Relaxed structures from a DFT study of these cases:
- an S vacancy with added 2 F near the interface of amorphous SiO2 on monolayer MoS2
- an S vacancy near the interface of amorphous SiO2 on monolayer MoS2

They can include metastable forms and reference structures, such as a clean host or a free molecule. Learned potentials proposed many of the starting structures, and made any amorphous part.

A periodic cell (F2H8Mo16O86S31Si41, charge +2), relaxed in r2SCAN+rVV10:
184
Lattice="12.6898 0 0 0 10.9897 0 0 0 22.2049" pbc="T T T"
S 7.262 0.014 1.544
S 10.463 0.019 1.512
S 8.853 2.776 1.501
S 12.039 2.773 1.506
S 10.428 5.548 1.491
S 0.947 5.579 1.536
S 8.85 8.273 1.511
S 12.037 8.315 1.533
S 0.968 0.078 1.604
S 4.066 5.504 1.622
S 7.228 5.495 1.556
S 5.665 8.239 1.568
S 2.546 8.304 1.614
S 4.123 0.073 1.704
S 5.646 2.737 1.686
S 2.608 2.743 1.801
Mo 12.011 4.638 3.04
Mo 7.339 1.849 3.105
Mo 0.843 1.926 3.136
Mo 10.43 1.862 3.052
Mo 8.864 4.61 3.062
Mo 7.287 7.34 3.081
Mo 0.903 7.408 3.104
Mo 10.436 7.372 3.059
Mo 5.725 10.043 3.139
Mo 8.87 10.097 3.067
Mo 12.046 10.135 3.104
Mo 5.696 4.596 3.176
Mo 2.42 4.672 3.152
Mo 4.1 7.328 3.166
Mo 2.533 10.102 3.195
Mo 4.199 1.814 3.409
F 1.881 3.148 4.436
S 10.432 0.037 4.613
S 8.913 2.789 4.637
S 11.932 2.826 4.606
S 10.437 5.544 4.604
S 0.832 5.605 4.647
S 8.871 8.271 4.621
S 11.996 8.306 4.647
S 7.333 0.005 4.664
S 0.916 0.1 4.693
S 5.929 2.804 4.728
S 4.061 5.476 4.714
S 7.324 5.535 4.658
S 5.74 8.21 4.681
S 2.491 8.252 4.706
S 4.195 10.824 4.741
F 3.591 2.185 5.239
O 11.113 1.472 7.059
O 4.509 9.397 7.408
H 10.739 0.684 7.47
O 10.967 4.048 7.65
H 4.294 8.48 7.602
O 9.561 9.073 7.618
H 10.138 8.29 7.673
O 0.613 2.792 7.9
O 11.111 6.726 7.886
O 7.098 9.827 7.938
Si 11.676 2.644 8.043
H 12.006 7.056 8.028
Si 5.576 10.065 8.457
O 5.21 0.64 8.576
Si 10.822 5.309 8.68
Si 8.331 9.062 8.684
O 3.067 2.151 8.826
O 7.933 7.553 9.101
Si 1.521 2.348 9.195
O 9.297 5.332 9.19
O 5.493 3.093 9.418
Si 4.527 1.809 9.463
O 6.588 5.377 9.478
O 11.346 2.265 9.592
O 0.867 0.926 9.702
O 11.979 5.131 9.783
Si 7.993 6.106 9.797
O 5.504 9.328 9.881
O 8.701 9.845 10.036
O 4.022 5.074 10.245
Si 5.514 4.463 10.277
Si 12.096 1.074 10.425
O 1.284 3.455 10.37
O 1.636 6.051 10.43
O 11.141 10.76 10.35
O 3.722 7.599 10.629
Si 0.572 4.866 10.734
O 4.384 1.466 11.034
Si 3.133 6.165 11.031
Si 9.645 10.7 11.001
O 9.062 1.229 11.099
Si 4.502 8.915 11.075
O 3.405 10.079 11.301
O 8.102 6.062 11.408
O 5.849 4.33 11.86
O 12.396 1.463 11.966
O 10.545 5.943 12.002
Si 3.704 0.469 12.107
O 9.103 3.644 12.174
O 0.177 4.985 12.31
O 6.943 2.108 12.42
Si 8.567 2.124 12.363
Si 9.123 5.265 12.374
O 5.415 8.714 12.396
O 0.692 10.067 12.487
O 9.675 10.063 12.494
O 2.325 1.134 12.611
O 3.116 5.965 12.644
O 12.496 7.599 12.749
Si 0.799 0.66 12.859
Si 11.864 6.122 12.923
Si 6.032 3.276 13.07
O 4.737 0.078 13.296
Si 0.662 8.769 13.451
O 7.272 10.312 13.514
Si 5.746 9.817 13.552
O 9.053 1.305 13.695
O 4.62 2.785 13.705
O 2.187 8.227 13.667
Si 8.83 10.674 13.757
O 8.85 5.575 13.925
Si 2.754 6.745 14.021
O 6.856 3.886 14.336
O 0.423 0.879 14.405
O 11.387 5.986 14.467
O 1.568 6.018 14.885
O 4.111 6.839 14.913
O 0.036 9.282 14.872
O 5.49 9.127 14.978
Si 9.881 6.022 15.084
O 9.353 10.054 15.139
Si 4.036 2.852 15.224
O 2.814 3.875 15.262
O 9.296 7.45 15.562
Si 0.242 10.743 15.556
O 3.52 1.405 15.719
Si 6.752 3.656 15.938
Si 4.784 7.969 15.851
Si 1.769 4.848 15.994
O 5.181 3.397 16.247
O 9.903 4.98 16.321
Si 9.228 8.9 16.257
O 7.597 2.34 16.404
O 11.715 0.234 16.466
O 0.483 3.956 16.47
O 1.585 10.724 16.453
O 3.624 8.676 16.737
O 7.344 4.899 16.807
O 5.906 7.406 16.901
Si 2.637 0.851 16.952
O 7.844 9.154 17.092
O 10.508 8.924 17.239
O 2.369 5.51 17.363
Si 8.821 4.892 17.519
O 9.578 1.092 17.632
O 1.866 2.063 17.696
Si 11.147 0.835 17.843
Si 8.334 2.086 17.836
Si 0.585 3.059 17.842
Si 6.651 8.427 17.94
O 3.604 0.091 18.001
Si 3.827 9.48 18.127
O 11.952 2.202 18.197
O 8.924 3.515 18.363
O 9.133 6.127 18.498
O 5.419 9.342 18.535
H 6.676 0.848 18.714
Si 11.145 9.086 18.706
O 12.66 8.493 18.751
Si 2.07 5.264 18.95
O 7.3 1.539 18.956
O 0.932 4.092 19.05
O 11.288 10.688 19.018
O 2.693 8.904 19.137
H 4.023 4.252 19.284
O 7.396 7.841 19.259
Si 8.869 7.247 19.625
Si 1.315 8.186 19.622
O 3.432 4.861 19.734
O 1.522 6.591 19.685
O 10.094 8.322 19.706
O 8.803 6.583 21.114
H 8.182 5.851 21.18
O 1.035 8.693 21.158
H 0.902 9.642 21.235

A periodic cell (F2H8Mo16O86S31Si41), relaxed in r2SCAN+rVV10:
184
Lattice="12.6898 0 0 0 10.9897 0 0 0 22.2049" pbc="T T T"
S 0.805 0.087 1.49
S 4.02 0.09 1.488
S 7.183 0.104 1.505
S 10.332 0.098 1.501
S 8.762 2.81 1.546
S 7.156 5.522 1.544
S 10.37 5.528 1.54
S 2.427 8.302 1.513
S 5.613 8.308 1.48
S 8.766 8.317 1.494
S 11.901 8.302 1.488
S 5.556 2.807 1.576
S 11.966 2.807 1.568
S 0.879 5.548 1.623
S 3.956 5.54 1.626
S 2.414 2.935 1.756
Mo 7.193 7.392 3.048
Mo 2.416 10.144 3.036
Mo 5.61 10.138 3.043
Mo 11.905 10.131 3.043
Mo 0.828 1.813 3.114
Mo 4.004 1.815 3.114
Mo 7.169 1.907 3.107
Mo 10.355 1.903 3.103
Mo 5.584 4.648 3.144
Mo 8.766 4.636 3.095
Mo 11.938 4.653 3.135
Mo 0.794 7.445 3.072
Mo 4.042 7.439 3.071
Mo 10.333 7.39 3.059
Mo 8.755 10.145 3.053
Mo 2.418 4.788 3.354
F 2.414 2.073 4.413
S 10.328 0.048 4.61
S 7.178 0.058 4.627
S 5.644 8.333 4.6
S 8.756 8.313 4.612
S 11.885 8.338 4.619
S 2.418 8.35 4.611
S 0.791 10.972 4.621
S 4.033 10.978 4.615
S 5.547 2.795 4.676
S 8.766 2.81 4.663
S 11.978 2.806 4.653
S 7.201 5.579 4.651
S 10.324 5.575 4.65
S 0.703 5.742 4.697
S 4.129 5.74 4.699
F 2.419 4.025 5.218
H 4.791 8.703 6.93
O 11.15 1.352 7.13
H 11.875 6.706 7.309
O 4.608 9.545 7.357
H 10.781 0.547 7.507
O 10.987 3.953 7.676
H 10.248 8.336 7.714
O 11.056 6.636 7.812
O 9.709 9.145 7.752
O 0.644 2.721 7.932
O 7.201 9.841 8.001
Si 11.705 2.552 8.053
Si 5.662 10.079 8.459
O 5.3 0.642 8.702
Si 10.845 5.245 8.651
Si 8.426 9.069 8.736
O 3.112 2.121 8.878
O 8.03 7.544 9.101
Si 1.559 2.316 9.218
O 9.342 5.29 9.236
O 5.523 3.118 9.445
Si 4.577 1.821 9.517
O 6.624 5.401 9.489
O 11.394 2.228 9.632
O 0.928 0.898 9.773
O 11.999 5.105 9.774
Si 8.046 6.1 9.794
O 5.539 9.273 9.854
O 8.734 9.805 10.14
Si 5.545 4.495 10.282
O 4.058 5.112 10.258
O 1.323 3.443 10.382
O 1.65 6.041 10.45
O 11.196 10.729 10.415
Si 12.145 1.05 10.463
Si 0.588 4.849 10.719
O 3.694 7.63 10.696
Si 3.142 6.175 11.045
O 9.117 1.215 11.137
O 4.432 1.533 11.106
Si 4.537 8.928 11.055
Si 9.699 10.682 11.055
O 3.476 10.128 11.287
O 8.129 6.065 11.413
O 5.877 4.351 11.871
O 12.434 1.451 12.008
O 10.573 5.965 12.003
Si 3.756 0.492 12.136
O 9.151 3.649 12.184
O 0.19 4.968 12.305
O 6.986 2.123 12.412
Si 8.61 2.131 12.376
Si 9.157 5.272 12.368
O 5.455 8.728 12.382
O 0.751 10.059 12.511
O 9.74 10.078 12.566
O 2.37 1.132 12.657
O 3.135 5.944 12.66
O 12.547 7.59 12.755
Si 0.846 0.652 12.886
Si 11.897 6.118 12.916
Si 6.064 3.282 13.062
O 4.771 0.068 13.333
Si 0.707 8.757 13.465
O 7.307 10.324 13.515
Si 5.787 9.807 13.551
O 9.07 1.327 13.729
O 4.661 2.768 13.703
O 2.229 8.215 13.694
Si 8.857 10.694 13.794
O 8.878 5.578 13.92
Si 2.788 6.726 14.035
O 6.882 3.888 14.336
O 0.464 0.863 14.433
O 11.414 5.991 14.463
O 1.602 6.003 14.901
O 4.148 6.82 14.925
O 0.069 9.264 14.884
O 5.555 9.087 14.968
Si 9.906 6.033 15.076
Si 4.063 2.834 15.215
O 2.823 3.836 15.221
O 9.346 10.082 15.188
O 9.318 7.466 15.537
Si 0.279 10.72 15.577
O 3.56 1.387 15.721
Si 6.77 3.656 15.937
Si 4.825 7.954 15.856
Si 1.805 4.813 15.99
O 5.196 3.403 16.236
O 9.924 4.99 16.31
Si 9.24 8.896 16.276
O 7.608 2.338 16.405
O 11.75 0.212 16.479
O 0.509 3.934 16.462
O 1.627 10.697 16.462
O 3.67 8.687 16.723
O 7.366 4.9 16.798
O 5.929 7.384 16.918
Si 2.675 0.833 16.956
O 7.858 9.13 17.116
O 10.522 8.916 17.241
O 2.442 5.436 17.351
Si 8.844 4.902 17.514
O 9.605 1.1 17.598
O 1.894 2.046 17.681
Si 11.165 0.82 17.848
Si 8.363 2.089 17.831
Si 0.612 3.04 17.84
O 3.648 0.082 18.002
Si 6.672 8.398 17.97
Si 3.857 9.469 18.134
O 11.976 2.188 18.186
O 8.955 3.519 18.343
O 9.151 6.146 18.47
O 5.445 9.324 18.547
O 12.672 8.491 18.69
Si 11.159 9.076 18.715
H 6.772 0.796 18.775
Si 2.107 5.243 18.944
O 7.341 1.548 18.959
O 0.968 4.071 19.038
O 11.276 10.68 19.017
O 2.721 8.883 19.119
O 7.408 7.811 19.285
H 3.945 4.094 19.507
O 1.542 6.597 19.586
Si 1.313 8.194 19.584
Si 8.889 7.222 19.651
O 10.113 8.299 19.697
O 3.447 4.872 19.77
O 0.918 8.769 21.038
O 8.86 6.547 21.112
H 8.083 6.049 21.384
H 1.579 8.706 21.739

A periodic cell (F2H8Mo16O86S31Si41, charge +1, net moment 1 μB), relaxed in r2SCAN+rVV10:
184
Lattice="12.6898 0 0 0 10.9897 0 0 0 22.2049" pbc="T T T"
S 4.035 0.002 1.518
S 2.436 2.744 1.466
S 5.611 2.707 1.509
S 8.778 2.718 1.519
S 11.952 2.713 1.484
S 0.876 5.513 1.49
S 4.004 5.504 1.505
S 7.187 5.465 1.52
S 10.371 5.478 1.506
S 2.455 8.247 1.548
S 5.604 8.23 1.523
S 8.782 8.231 1.52
S 11.955 8.227 1.522
S 0.839 10.988 1.506
S 7.195 10.972 1.524
S 10.361 10.967 1.515
Mo 0.855 1.834 3.023
Mo 4.005 1.832 3.041
Mo 2.433 4.568 3.027
Mo 11.978 4.561 3.039
Mo 7.192 1.812 3.088
Mo 10.374 1.812 3.073
Mo 5.583 4.547 3.062
Mo 8.788 4.55 3.068
Mo 0.859 7.322 3.082
Mo 4.024 7.316 3.097
Mo 7.198 7.303 3.068
Mo 10.37 7.307 3.072
Mo 2.436 10.106 3.093
Mo 5.613 10.061 3.078
Mo 8.781 10.051 3.08
Mo 11.95 10.064 3.075
F 2.426 2.76 4.25
S 0.831 0.04 4.616
S 3.96 0.084 4.644
S 5.572 2.726 4.626
S 8.792 2.728 4.637
S 11.996 2.744 4.588
S 3.993 5.447 4.62
S 0.869 5.457 4.61
S 7.186 5.461 4.619
S 10.387 5.464 4.613
S 5.624 8.22 4.63
S 8.78 8.211 4.633
S 11.951 8.229 4.636
S 2.436 8.25 4.648
S 7.2 10.972 4.645
S 10.36 10.968 4.624
F 3.245 0.843 6.059
O 11.156 1.412 7.094
H 4.602 8.619 7.156
O 4.608 9.572 7.282
H 10.775 0.619 7.485
O 10.982 4.001 7.666
H 12.016 6.921 7.746
H 10.206 8.342 7.7
O 9.659 9.146 7.705
O 0.64 2.771 7.923
O 11.089 6.688 7.857
Si 11.7 2.601 8.05
O 7.176 9.875 7.983
Si 5.631 10.108 8.428
O 5.279 0.671 8.665
Si 10.832 5.28 8.666
Si 8.395 9.092 8.72
O 3.1 2.161 8.873
O 7.996 7.57 9.089
Si 1.547 2.341 9.217
O 9.313 5.318 9.2
O 5.514 3.141 9.438
Si 4.565 1.845 9.505
O 6.601 5.426 9.487
O 11.378 2.251 9.614
O 0.906 0.918 9.742
O 11.984 5.119 9.784
Si 8.024 6.126 9.787
O 5.477 9.266 9.792
O 8.721 9.831 10.114
Si 5.532 4.513 10.289
O 4.042 5.125 10.263
Si 12.128 1.069 10.447
O 1.3 3.453 10.389
O 1.634 6.049 10.445
O 11.176 10.752 10.39
Si 0.573 4.86 10.735
O 3.667 7.643 10.7
Si 4.513 8.946 11.036
Si 9.681 10.706 11.04
O 9.099 1.238 11.125
O 4.427 1.543 11.089
Si 3.123 6.185 11.054
O 3.459 10.148 11.27
O 8.125 6.087 11.401
O 5.868 4.369 11.875
O 12.422 1.466 11.991
O 10.564 5.984 12.001
Si 3.742 0.51 12.123
O 9.136 3.67 12.174
O 0.178 4.986 12.316
O 5.463 8.765 12.34
O 6.972 2.142 12.417
Si 8.596 2.152 12.37
Si 9.146 5.293 12.364
O 0.742 10.078 12.506
O 9.725 10.096 12.546
O 2.357 1.157 12.634
O 3.109 5.954 12.666
O 12.537 7.611 12.757
Si 0.835 0.672 12.876
Si 11.884 6.141 12.922
Si 6.054 3.302 13.072
O 4.755 0.087 13.32
Si 0.698 8.779 13.465
Si 5.78 9.831 13.529
O 7.298 10.351 13.506
O 9.068 1.346 13.717
O 4.646 2.8 13.713
O 2.219 8.234 13.693
Si 8.85 10.714 13.781
O 8.863 5.601 13.915
Si 2.77 6.743 14.039
O 6.877 3.901 14.345
O 0.459 0.889 14.423
O 11.399 6.016 14.466
O 1.584 6.03 14.914
O 4.134 6.833 14.923
O 5.545 9.096 14.938
O 0.063 9.293 14.884
Si 9.89 6.051 15.075
Si 4.058 2.861 15.23
O 9.343 10.096 15.173
O 2.841 3.891 15.273
O 9.3 7.48 15.547
Si 0.265 10.753 15.571
O 3.529 1.417 15.72
Si 4.819 7.973 15.84
Si 6.775 3.661 15.945
Si 1.794 4.855 16.016
O 5.206 3.393 16.256
O 9.913 5.003 16.306
Si 9.231 8.918 16.267
O 7.628 2.35 16.409
O 11.728 0.247 16.465
O 0.508 3.958 16.483
O 1.599 10.737 16.48
O 3.666 8.713 16.707
O 7.36 4.907 16.814
O 5.924 7.41 16.904
Si 2.659 0.864 16.964
O 7.852 9.161 17.111
O 10.519 8.937 17.233
O 2.396 5.506 17.385
Si 8.843 4.912 17.515
O 9.6 1.099 17.649
O 1.897 2.077 17.713
Si 8.364 2.105 17.845
Si 11.169 0.835 17.853
Si 0.608 3.065 17.859
O 3.637 0.104 18.002
Si 6.664 8.424 17.957
Si 3.848 9.49 18.118
O 11.978 2.201 18.204
O 8.964 3.534 18.354
O 9.155 6.156 18.474
O 5.432 9.338 18.545
O 12.674 8.48 18.703
Si 11.164 9.082 18.7
H 6.725 0.858 18.755
O 7.324 1.58 18.967
Si 2.084 5.273 18.975
O 11.318 10.683 19.015
O 0.947 4.099 19.064
O 2.699 8.907 19.101
O 7.406 7.832 19.271
H 4 4.203 19.378
Si 8.886 7.247 19.634
Si 1.319 8.202 19.604
O 1.532 6.608 19.682
O 10.112 8.323 19.695
O 3.438 4.876 19.771
O 8.844 6.58 21.108
O 1.013 8.729 21.114
H 0.967 9.681 21.234
H 8.111 5.984 21.29

A periodic cell (F2H8Mo16O86S31Si41), relaxed in r2SCAN+rVV10:
184
Lattice="12.6898 0 0 0 10.9897 0 0 0 22.2049" pbc="T T T"
S 12.551 2.673 1.64
S 3.03 2.648 1.675
S 9.377 2.64 1.666
S 6.201 2.656 1.694
S 1.429 5.437 1.677
S 4.609 5.412 1.695
S 7.794 5.404 1.677
S 10.99 5.43 1.664
S 3.039 8.163 1.722
S 6.193 8.159 1.696
S 9.379 8.173 1.682
S 12.558 8.178 1.687
S 1.468 10.926 1.675
S 4.613 10.902 1.703
S 7.776 10.906 1.695
S 10.941 10.924 1.664
Mo 1.436 1.759 3.206
Mo 10.97 1.756 3.199
Mo 3.006 4.486 3.234
Mo 6.203 4.488 3.243
Mo 9.407 4.484 3.216
Mo 12.548 4.499 3.203
Mo 7.801 7.241 3.23
Mo 10.966 7.253 3.237
Mo 9.374 9.996 3.242
Mo 12.547 10.03 3.228
Mo 4.611 1.748 3.253
Mo 7.797 1.749 3.25
Mo 4.614 7.239 3.263
Mo 1.441 7.252 3.262
Mo 3.023 10.003 3.265
Mo 6.199 9.99 3.26
F 12.549 2.691 4.408
S 2.989 2.659 4.79
S 6.206 2.665 4.808
S 9.426 2.662 4.785
S 1.411 5.388 4.796
S 4.602 5.391 4.803
S 7.816 5.4 4.783
S 10.984 5.398 4.776
S 6.222 8.142 4.798
S 3.025 8.165 4.827
S 9.377 8.157 4.796
S 12.539 8.199 4.797
S 4.613 10.916 4.819
S 7.791 10.91 4.81
S 10.958 10.942 4.77
S 1.42 10.957 4.795
O 12.152 1.604 6.84
H 12.302 0.61 7.049
F 12.504 10.232 7.284
H 5.412 8.47 7.514
O 5.462 9.429 7.52
H 11.464 9.575 7.515
O 11.954 4.091 7.583
O 10.602 8.903 7.645
O 12.069 6.692 7.654
H 11.508 7.504 7.698
O 1.629 2.863 7.84
Si 12.672 2.68 7.89
O 8.101 9.819 7.927
O 6.22 0.676 8.537
Si 11.809 5.392 8.549
Si 6.601 10.096 8.47
Si 9.369 9.061 8.64
O 4.067 2.212 8.766
Si 2.512 2.419 9.13
O 8.872 7.593 9.121
O 10.307 5.372 9.19
Si 5.514 1.838 9.404
O 6.487 3.117 9.377
O 7.588 5.391 9.416
O 12.344 2.258 9.45
O 1.898 0.989 9.663
O 0.263 5.212 9.695
Si 8.99 6.129 9.752
O 6.562 9.462 9.955
O 9.717 9.879 9.989
Si 6.5 4.501 10.202
O 5.009 5.115 10.164
Si 0.402 1.112 10.316
O 2.285 3.54 10.3
O 2.633 6.134 10.362
O 12.165 10.78 10.362
O 4.771 7.641 10.547
Si 1.547 4.952 10.619
Si 4.132 6.223 10.938
Si 10.655 10.727 10.95
O 5.353 1.491 10.977
O 10.067 1.259 11.056
Si 5.503 8.963 11.052
O 4.369 10.096 11.285
O 9.051 6.067 11.376
O 6.811 4.373 11.795
O 0.691 1.543 11.867
O 11.507 5.999 11.945
Si 4.67 0.505 12.052
O 10.105 3.672 12.141
O 1.163 5.066 12.214
O 7.933 2.152 12.347
Si 9.56 2.155 12.302
Si 10.102 5.294 12.317
O 6.345 8.729 12.422
O 1.663 10.135 12.413
O 10.634 10.094 12.456
O 3.303 1.184 12.571
O 4.126 6.036 12.561
O 0.76 7.669 12.671
Si 1.76 0.733 12.767
Si 0.151 6.18 12.834
Si 7.018 3.318 12.989
O 5.706 0.132 13.25
Si 1.625 8.833 13.362
Si 6.691 9.863 13.537
O 8.224 10.337 13.499
O 5.615 2.815 13.635
O 3.146 8.281 13.591
O 10.008 1.339 13.652
Si 9.786 10.708 13.705
O 9.842 5.596 13.878
Si 3.728 6.802 13.929
O 1.366 0.945 14.317
O 7.832 3.943 14.256
O 12.378 6.044 14.393
O 2.544 6.052 14.777
O 1.002 9.34 14.789
O 5.063 6.908 14.858
Si 10.876 6.072 15.016
O 6.405 9.218 14.985
Si 5.02 2.9 15.143
O 3.767 3.886 15.141
O 10.309 10.104 15.097
O 10.269 7.496 15.486
Si 1.214 10.802 15.462
O 4.54 1.453 15.67
Si 5.715 8.023 15.824
Si 7.722 3.732 15.857
Si 2.739 4.875 15.876
O 6.144 3.499 16.163
Si 10.189 8.937 16.198
O 8.543 2.406 16.333
O 10.905 5.052 16.275
O 2.575 10.776 16.334
O 0.009 0.276 16.396
O 1.447 3.994 16.359
O 8.334 4.971 16.719
O 4.551 8.685 16.741
Si 3.617 0.894 16.871
O 6.851 7.448 16.854
O 8.804 9.178 17.038
O 3.363 5.519 17.237
O 11.472 8.966 17.172
O 10.546 1.162 17.51
Si 9.802 4.961 17.455
O 2.828 2.106 17.591
Si 1.55 3.106 17.739
Si 12.108 0.889 17.756
Si 9.302 2.147 17.752
O 4.561 0.131 17.936
Si 7.604 8.465 17.892
O 0.223 2.259 18.098
Si 4.774 9.525 18.111
O 9.891 3.573 18.281
O 10.093 6.19 18.442
O 6.377 9.39 18.484
Si 12.098 9.147 18.643
H 7.695 0.86 18.67
O 0.919 8.557 18.697
Si 3.048 5.311 18.828
O 8.286 1.588 18.88
O 1.907 4.143 18.934
O 12.215 10.752 18.935
O 3.646 8.99 19.145
O 8.345 7.879 19.21
H 4.959 4.239 19.251
O 2.487 6.651 19.507
O 4.404 4.927 19.625
Si 9.822 7.297 19.589
Si 2.264 8.247 19.577
O 11.051 8.375 19.637
O 9.783 6.667 21.076
O 1.996 8.751 21.096
H 9.015 6.143 21.318
H 1.191 8.449 21.527

A periodic cell (F2H8Mo16O86S31Si41, charge -2, net moment 2 μB), relaxed in r2SCAN+rVV10:
184
Lattice="12.6898 0 0 0 10.9897 0 0 0 22.2049" pbc="T T T"
S 3.387 2.734 1.422
S 1.788 5.502 1.426
S 11.265 5.487 1.434
S 1.77 10.934 1.428
S 0.186 2.729 1.463
S 6.537 2.726 1.473
S 9.708 2.701 1.478
S 4.944 5.479 1.468
S 8.113 5.473 1.48
S 0.169 8.218 1.48
S 3.372 8.212 1.484
S 6.524 8.227 1.485
S 9.689 8.243 1.479
S 4.935 10.965 1.473
S 8.104 10.974 1.485
S 11.262 10.987 1.474
Mo 1.811 1.783 2.919
Mo 0.185 4.607 2.927
Mo 4.936 1.819 3.014
Mo 8.114 1.813 3.041
Mo 11.281 1.809 3.038
Mo 9.708 4.543 3.023
Mo 3.348 4.556 3.008
Mo 6.524 4.559 3.027
Mo 1.773 7.299 3.022
Mo 4.938 7.302 3.038
Mo 8.119 7.309 3.032
Mo 11.267 7.298 3.017
Mo 3.342 10.044 3.021
Mo 0.169 10.062 3.018
Mo 6.519 10.062 3.037
Mo 9.689 10.055 3.041
F 12.648 2.62 4.378
S 1.741 0.025 4.559
S 3.298 2.724 4.554
S 6.513 2.731 4.587
S 9.713 2.727 4.594
S 1.74 5.431 4.561
S 11.317 5.438 4.558
S 4.927 5.462 4.579
S 8.123 5.466 4.58
S 0.172 8.219 4.57
S 3.34 8.219 4.594
S 6.528 8.219 4.582
S 9.701 8.213 4.595
S 4.916 10.985 4.574
S 8.103 10.974 4.6
S 11.282 10.966 4.574
H 5.842 8.862 6.688
O 11.958 1.581 6.961
H 12.183 0.619 7.117
O 5.496 9.423 7.393
F 12.506 10.188 7.484
H 11.586 9.621 7.643
O 11.821 4.079 7.676
O 11.95 6.708 7.794
H 11.389 7.535 7.794
O 10.577 8.908 7.802
O 1.495 2.825 7.911
Si 12.535 2.667 7.959
O 8.068 9.865 8.019
Si 6.526 10.078 8.442
O 6.102 0.645 8.637
Si 11.671 5.386 8.622
Si 9.307 9.049 8.717
O 3.948 2.192 8.861
Si 2.386 2.389 9.189
O 8.738 7.586 9.173
O 10.166 5.345 9.276
Si 5.398 1.81 9.481
O 12.236 2.255 9.544
O 6.371 3.092 9.476
O 7.441 5.386 9.504
O 1.785 0.958 9.743
O 0.112 5.176 9.791
Si 8.852 6.128 9.803
O 6.37 9.385 9.9
O 9.589 9.809 10.137
Si 6.37 4.48 10.287
O 4.868 5.067 10.279
Si 0.286 1.092 10.381
O 2.155 3.504 10.372
O 12.048 10.76 10.432
O 2.487 6.094 10.455
Si 1.402 4.907 10.688
O 4.613 7.595 10.681
Si 3.981 6.173 11.038
Si 10.547 10.696 11.033
O 9.949 1.229 11.136
O 5.236 1.472 11.064
Si 5.381 8.932 11.06
O 4.258 10.068 11.344
O 8.913 6.074 11.436
O 0.578 1.502 11.944
O 6.696 4.355 11.885
O 11.373 5.992 12.006
Si 4.558 0.469 12.12
O 9.967 3.663 12.193
O 1.02 5.018 12.292
O 7.81 2.124 12.412
Si 9.437 2.141 12.364
Si 9.962 5.289 12.36
O 6.286 8.732 12.402
O 1.558 10.091 12.491
O 10.575 10.102 12.561
O 3.192 1.137 12.658
O 3.953 5.967 12.664
O 0.652 7.631 12.741
Si 1.647 0.692 12.837
Si 0.02 6.149 12.891
Si 6.895 3.285 13.065
O 5.593 0.087 13.321
Si 1.51 8.792 13.442
Si 6.612 9.832 13.548
O 8.132 10.345 13.517
O 9.893 1.347 13.729
O 5.489 2.788 13.714
O 3.025 8.236 13.693
Si 9.686 10.713 13.777
O 9.701 5.588 13.923
Si 3.605 6.755 14.03
O 7.723 3.884 14.337
O 1.246 0.906 14.387
O 12.245 6.024 14.449
O 2.45 6.036 14.942
O 4.978 6.86 14.904
O 0.871 9.306 14.861
O 6.376 9.134 14.982
Si 10.739 6.055 15.06
Si 4.899 2.863 15.225
O 3.65 3.855 15.247
O 10.161 10.103 15.183
O 10.143 7.485 15.529
Si 1.094 10.768 15.537
O 4.413 1.414 15.742
Si 5.648 7.985 15.848
Si 7.603 3.68 15.939
Si 2.654 4.845 16.028
O 6.029 3.449 16.236
O 10.772 5.014 16.298
Si 10.058 8.916 16.266
O 8.419 2.359 16.435
O 2.46 10.731 16.397
O 12.589 0.259 16.473
O 1.347 3.98 16.497
O 4.482 8.693 16.721
O 8.213 4.931 16.779
Si 3.497 0.849 16.947
O 6.751 7.405 16.906
O 8.68 9.14 17.118
O 11.348 8.951 17.22
O 3.297 5.449 17.397
Si 9.687 4.939 17.498
O 10.438 1.141 17.59
O 2.698 2.046 17.671
Si 11.996 0.855 17.844
Si 9.199 2.128 17.85
Si 1.445 3.063 17.861
O 4.444 0.079 18.001
Si 7.487 8.412 17.97
Si 4.658 9.468 18.137
O 0.108 2.223 18.196
O 9.803 3.562 18.335
O 9.985 6.207 18.423
O 6.249 9.327 18.543
O 0.786 8.505 18.699
Si 11.97 9.103 18.701
H 7.543 0.924 18.816
O 8.215 1.582 19.003
Si 2.931 5.264 18.984
O 12.1 10.706 19.004
O 1.808 4.075 19.069
O 3.514 8.877 19.103
O 8.216 7.823 19.286
O 2.288 6.603 19.596
Si 9.702 7.238 19.643
Si 2.116 8.209 19.613
O 4.306 4.874 19.731
O 10.914 8.337 19.676
H 4.344 4.896 20.692
O 9.718 6.505 21.058
O 1.891 8.831 21.072
H 8.937 6.174 21.517
H 1.197 8.52 21.672
